Relaxed structures: P-3m1 CaZn2As2(0001) on Fm-3m MgS(100)

7 cells of CaZn2As2(0001) on 8 of MgS(100), with [1-100] along [011]; the film is strained by +2.3% and +1.3% in the plane and −0.9% along its normal. The learned potential PET-MAD placed the film on the substrate, for up to three pairs of terminations. DFT then relaxed up to 6 Å on each side of the interface, with the rest of the substrate held and the rest of the film rigid, and the same atoms of each slab alone.

The interface (56 As, 28 Ca, 56 Mg, 56 S and 56 Zn atoms), relaxed in r2SCAN+rVV10:
252
Lattice="-7.3259 0 0 -3.6629 -14.6518 0 0 0 57.6" pbc="T T F"
S -9.159 -12.824 7.05
S -5.496 -12.824 7.05
S -9.159 -9.161 7.05
S -5.496 -9.161 7.05
S -5.496 -5.498 7.05
S -1.833 -5.498 7.05
S -5.496 -1.835 7.05
S -1.833 -1.835 7.05
Mg -7.329 -10.99 7.234
Mg -3.666 -10.99 7.234
Mg -7.329 -7.327 7.234
Mg -3.666 -7.327 7.234
Mg -7.329 -3.664 7.234
Mg -3.666 -3.664 7.234
Mg -3.666 -0.001 7.234
Mg -0.003 -0.001 7.234
Mg -9.158 -12.821 9.662
Mg -5.495 -12.821 9.662
S -7.327 -10.992 9.741
S -3.664 -10.992 9.741
Mg -9.158 -9.158 9.662
Mg -5.495 -9.158 9.662
S -7.327 -7.329 9.741
S -3.664 -7.329 9.741
Mg -5.495 -5.495 9.662
Mg -1.832 -5.495 9.662
S -7.327 -3.666 9.741
S -3.664 -3.666 9.741
Mg -5.495 -1.832 9.662
Mg -1.832 -1.832 9.662
S -3.664 -0.003 9.741
S -0.001 -0.003 9.741
S -9.157 -12.82 12.305
S -5.494 -12.82 12.305
Mg -7.326 -10.989 12.305
Mg -3.663 -10.989 12.305
S -9.157 -9.157 12.305
S -5.494 -9.157 12.305
Mg -7.326 -7.326 12.305
Mg -3.663 -7.326 12.305
S -5.494 -5.494 12.305
S -1.832 -5.494 12.305
Mg -7.326 -3.663 12.305
Mg -3.663 -3.663 12.305
S -5.494 -1.831 12.305
S -1.831 -1.831 12.305
Mg -3.663 0 12.305
Mg 0 0 12.305
Mg -9.157 -12.82 14.896
Mg -5.494 -12.82 14.896
S -7.326 -10.989 14.896
S -3.663 -10.989 14.896
Mg -9.157 -9.157 14.896
Mg -5.494 -9.157 14.896
S -7.326 -7.326 14.896
S -3.663 -7.326 14.896
Mg -5.494 -5.494 14.896
Mg -1.832 -5.494 14.896
S -7.326 -3.663 14.896
S -3.663 -3.663 14.896
Mg -5.494 -1.831 14.896
Mg -1.831 -1.831 14.896
S -3.663 0 14.896
S 0 0 14.896
S -9.157 -12.82 17.486
S -5.494 -12.82 17.486
Mg -7.326 -10.989 17.486
Mg -3.663 -10.989 17.486
S -9.157 -9.157 17.486
S -5.494 -9.157 17.486
Mg -7.326 -7.326 17.486
Mg -3.663 -7.326 17.486
S -5.494 -5.494 17.486
S -1.832 -5.494 17.486
Mg -7.326 -3.663 17.486
Mg -3.663 -3.663 17.486
S -5.494 -1.831 17.486
S -1.831 -1.831 17.486
Mg -3.663 0 17.486
Mg 0 0 17.486
Mg -5.47 -5.497 20.047
S -7.306 -3.662 20.045
S -10.97 -14.648 20.082
S -7.34 -14.639 20.102
Mg -9.146 -12.801 20.086
Mg -5.495 -12.84 20.103
S -7.314 -10.988 20.111
S -3.663 -10.997 20.116
Mg -5.477 -9.173 20.07
Mg -9.171 -9.141 20.107
S -7.306 -7.33 20.06
S -3.686 -7.336 20.09
Mg -1.868 -5.49 20.082
S -3.693 -3.661 20.079
Mg -5.472 -1.824 20.054
Mg -1.861 -1.842 20.09
Mg -7.37 -3.68 22.527
Mg -7.358 -7.265 22.559
S -1.859 -5.48 22.605
S -1.853 -1.868 22.627
Mg -0.024 -0.085 22.611
Mg -7.322 -14.639 22.743
S -5.483 -12.885 22.741
S -9.147 -12.781 22.741
Mg -3.665 -11.035 22.731
Mg -7.341 -10.913 22.691
S -5.493 -9.177 22.73
S -9.16 -9.096 22.696
S -5.515 -5.493 22.71
S -5.507 -1.83 22.715
Mg -3.654 -7.328 22.752
Mg -3.646 -3.663 22.759
Zn -5.179 -13.839 25.208
Zn -8.856 -12.076 25.179
Zn -5.2 -9.699 25.173
Zn -5.205 -5.61 25.166
Zn -5.206 -1.522 25.168
Zn -8.818 -7.858 25.307
Zn -1.468 -3.508 25.411
As -3.915 -7.663 25.742
As -3.91 -3.563 25.725
As -7.583 -14.111 25.762
As -3.925 -11.784 25.784
As -7.597 -9.957 25.796
As -7.608 -5.681 25.829
As -7.609 -1.351 25.81
Ca -10.02 -13.996 27.621
Ca -6.359 -11.925 27.631
Ca -2.7 -9.829 27.64
Ca -6.348 -7.742 27.62
Ca -2.714 -5.646 27.641
Ca -6.337 -3.539 27.618
Ca -2.708 -1.434 27.64
As -5.132 -14.006 29.419
As -8.797 -11.919 29.42
As -5.136 -9.822 29.42
As -8.794 -7.733 29.413
As -5.138 -5.637 29.417
As -1.467 -3.543 29.405
As -5.137 -1.451 29.418
Zn -7.573 -14.009 30.163
Zn -3.91 -11.916 30.163
Zn -7.573 -9.823 30.163
Zn -3.91 -7.73 30.163
Zn -7.573 -5.637 30.163
Zn -3.91 -3.544 30.163
Zn -7.573 -1.45 30.163
Zn -5.134 -14.009 31.982
Zn -8.797 -11.916 31.982
Zn -5.134 -9.823 31.982
Zn -8.797 -7.729 31.982
Zn -5.134 -5.636 31.982
Zn -1.471 -3.543 31.982
Zn -5.134 -1.45 31.982
As -7.572 -14.009 32.738
As -3.909 -11.915 32.738
As -7.572 -9.822 32.738
As -3.909 -7.729 32.738
As -7.572 -5.636 32.738
As -3.909 -3.543 32.738
As -7.572 -1.45 32.738
Ca -10.015 -14.008 34.524
Ca -6.353 -11.915 34.524
Ca -2.69 -9.822 34.524
Ca -6.353 -7.729 34.524
Ca -2.69 -5.636 34.524
Ca -6.353 -3.543 34.524
Ca -2.69 -1.45 34.524
As -5.133 -14.007 36.311
As -8.796 -11.914 36.311
As -5.133 -9.821 36.311
As -8.796 -7.728 36.311
As -5.133 -5.634 36.311
As -1.471 -3.541 36.311
As -5.133 -1.448 36.311
Zn -7.573 -14.009 37.064
Zn -3.91 -11.916 37.064
Zn -7.573 -9.823 37.064
Zn -3.91 -7.73 37.064
Zn -7.573 -5.637 37.064
Zn -3.91 -3.544 37.064
Zn -7.573 -1.45 37.064
Zn -5.134 -14.009 38.884
Zn -8.797 -11.916 38.884
Zn -5.134 -9.823 38.884
Zn -8.797 -7.729 38.884
Zn -5.134 -5.636 38.884
Zn -1.471 -3.543 38.884
Zn -5.134 -1.45 38.884
As -7.572 -14.009 39.64
As -3.909 -11.915 39.64
As -7.572 -9.822 39.64
As -3.909 -7.729 39.64
As -7.572 -5.636 39.64
As -3.909 -3.543 39.64
As -7.572 -1.45 39.64
Ca -10.015 -14.008 41.425
Ca -6.353 -11.915 41.425
Ca -2.69 -9.822 41.425
Ca -6.353 -7.729 41.425
Ca -2.69 -5.636 41.425
Ca -6.353 -3.543 41.425
Ca -2.69 -1.45 41.425
As -5.133 -14.007 43.213
As -8.796 -11.914 43.213
As -5.133 -9.821 43.213
As -8.796 -7.728 43.213
As -5.133 -5.634 43.213
As -1.471 -3.541 43.213
As -5.133 -1.448 43.213
Zn -7.573 -14.009 43.966
Zn -3.91 -11.916 43.966
Zn -7.573 -9.823 43.966
Zn -3.91 -7.73 43.966
Zn -7.573 -5.637 43.966
Zn -3.91 -3.544 43.966
Zn -7.573 -1.45 43.966
Zn -5.134 -14.009 45.785
Zn -8.797 -11.916 45.785
Zn -5.134 -9.823 45.785
Zn -8.797 -7.729 45.785
Zn -5.134 -5.636 45.785
Zn -1.471 -3.543 45.785
Zn -5.134 -1.45 45.785
As -7.571 -14.009 46.532
As -3.908 -11.916 46.532
As -7.571 -9.823 46.532
As -3.908 -7.73 46.532
As -7.571 -5.637 46.532
As -3.908 -3.544 46.532
As -7.571 -1.45 46.532
Ca -10.008 -14.005 48.314
Ca -6.345 -11.912 48.314
Ca -2.682 -9.819 48.314
Ca -6.345 -7.726 48.314
Ca -2.682 -5.633 48.314
Ca -6.345 -3.54 48.314
Ca -2.682 -1.447 48.314
As -5.133 -14.009 50.236
As -8.796 -11.916 50.236
As -5.133 -9.823 50.236
As -8.796 -7.729 50.236
As -5.133 -5.636 50.236
As -1.47 -3.543 50.236
As -5.133 -1.45 50.236
Zn -7.568 -14.009 50.586
Zn -3.905 -11.916 50.586
Zn -7.568 -9.822 50.586
Zn -3.905 -7.729 50.586
Zn -7.568 -5.636 50.586
Zn -3.905 -3.543 50.586
Zn -7.568 -1.45 50.586

The strained slab of P-3m1 CaZn2As2(0001) alone (56 As, 28 Ca and 56 Zn atoms), relaxed in r2SCAN+rVV10:
140
Lattice="-7.3259 0 0 -3.6629 -14.6518 0 0 0 38.4" pbc="T T F"
Zn -5.142 -14.004 6.588
Zn -8.804 -11.911 6.589
Zn -5.141 -9.82 6.589
Zn -8.804 -7.727 6.591
Zn -5.139 -5.633 6.591
Zn -1.477 -3.539 6.59
Zn -5.14 -1.447 6.59
As -7.578 -14.006 6.933
As -3.916 -11.912 6.932
As -7.578 -9.82 6.933
As -3.914 -7.727 6.932
As -7.578 -5.635 6.935
As -3.914 -3.54 6.933
As -7.577 -1.448 6.931
Ca -10.024 -14.004 8.859
Ca -6.36 -11.91 8.861
Ca -2.697 -9.818 8.861
Ca -6.361 -7.724 8.858
Ca -2.696 -5.631 8.86
Ca -6.358 -3.539 8.863
Ca -2.697 -1.444 8.86
As -5.133 -14.006 10.643
As -8.796 -11.913 10.643
As -5.134 -9.819 10.643
As -8.796 -7.726 10.643
As -5.133 -5.633 10.643
As -1.471 -3.54 10.643
As -5.133 -1.447 10.643
Zn -7.569 -14.007 11.388
Zn -3.906 -11.913 11.388
Zn -7.569 -9.82 11.388
Zn -3.906 -7.727 11.388
Zn -7.569 -5.634 11.388
Zn -3.906 -3.541 11.388
Zn -7.569 -1.448 11.388
Zn -5.13 -14.006 13.208
Zn -8.793 -11.913 13.208
Zn -5.13 -9.82 13.208
Zn -8.793 -7.727 13.208
Zn -5.13 -5.634 13.208
Zn -1.467 -3.541 13.208
Zn -5.13 -1.448 13.208
As -7.568 -14.006 13.964
As -3.905 -11.913 13.964
As -7.568 -9.82 13.964
As -3.905 -7.727 13.964
As -7.568 -5.633 13.964
As -3.905 -3.54 13.964
As -7.568 -1.447 13.964
Ca -10.011 -14.006 15.749
Ca -6.348 -11.912 15.749
Ca -2.685 -9.819 15.749
Ca -6.348 -7.726 15.749
Ca -2.685 -5.633 15.749
Ca -6.348 -3.54 15.749
Ca -2.685 -1.447 15.749
As -5.129 -14.004 17.537
As -8.792 -11.911 17.537
As -5.129 -9.818 17.537
As -8.792 -7.725 17.537
As -5.129 -5.632 17.537
As -1.466 -3.538 17.537
As -5.129 -1.445 17.537
Zn -7.569 -14.007 18.29
Zn -3.906 -11.913 18.29
Zn -7.569 -9.82 18.29
Zn -3.906 -7.727 18.29
Zn -7.569 -5.634 18.29
Zn -3.906 -3.541 18.29
Zn -7.569 -1.448 18.29
Zn -5.13 -14.006 20.11
Zn -8.793 -11.913 20.11
Zn -5.13 -9.82 20.11
Zn -8.793 -7.727 20.11
Zn -5.13 -5.634 20.11
Zn -1.467 -3.541 20.11
Zn -5.13 -1.448 20.11
As -7.568 -14.006 20.865
As -3.905 -11.913 20.865
As -7.568 -9.82 20.865
As -3.905 -7.727 20.865
As -7.568 -5.633 20.865
As -3.905 -3.54 20.865
As -7.568 -1.447 20.865
Ca -10.011 -14.006 22.651
Ca -6.348 -11.912 22.651
Ca -2.685 -9.819 22.651
Ca -6.348 -7.726 22.651
Ca -2.685 -5.633 22.651
Ca -6.348 -3.54 22.651
Ca -2.685 -1.447 22.651
As -5.129 -14.004 24.438
As -8.792 -11.911 24.438
As -5.129 -9.818 24.438
As -8.792 -7.725 24.438
As -5.129 -5.632 24.438
As -1.466 -3.538 24.438
As -5.129 -1.445 24.438
Zn -7.569 -14.007 25.191
Zn -3.906 -11.913 25.191
Zn -7.569 -9.82 25.191
Zn -3.906 -7.727 25.191
Zn -7.569 -5.634 25.191
Zn -3.906 -3.541 25.191
Zn -7.569 -1.448 25.191
Zn -5.13 -14.006 27.011
Zn -8.793 -11.913 27.011
Zn -5.13 -9.82 27.011
Zn -8.793 -7.727 27.011
Zn -5.13 -5.634 27.011
Zn -1.467 -3.541 27.011
Zn -5.13 -1.448 27.011
As -7.566 -14.007 27.757
As -3.903 -11.913 27.757
As -7.566 -9.82 27.757
As -3.903 -7.727 27.757
As -7.566 -5.634 27.757
As -3.903 -3.541 27.757
As -7.566 -1.448 27.757
Ca -10.003 -14.003 29.54
Ca -6.34 -11.909 29.54
Ca -2.678 -9.816 29.54
Ca -6.34 -7.723 29.54
Ca -2.678 -5.63 29.54
Ca -6.34 -3.537 29.54
Ca -2.678 -1.444 29.54
As -5.129 -14.006 31.462
As -8.792 -11.913 31.462
As -5.129 -9.82 31.462
As -8.792 -7.727 31.462
As -5.129 -5.634 31.462
As -1.466 -3.541 31.462
As -5.129 -1.447 31.462
Zn -7.564 -14.006 31.811
Zn -3.901 -11.913 31.811
Zn -7.564 -9.82 31.811
Zn -3.901 -7.727 31.811
Zn -7.564 -5.634 31.811
Zn -3.901 -3.541 31.811
Zn -7.564 -1.447 31.811
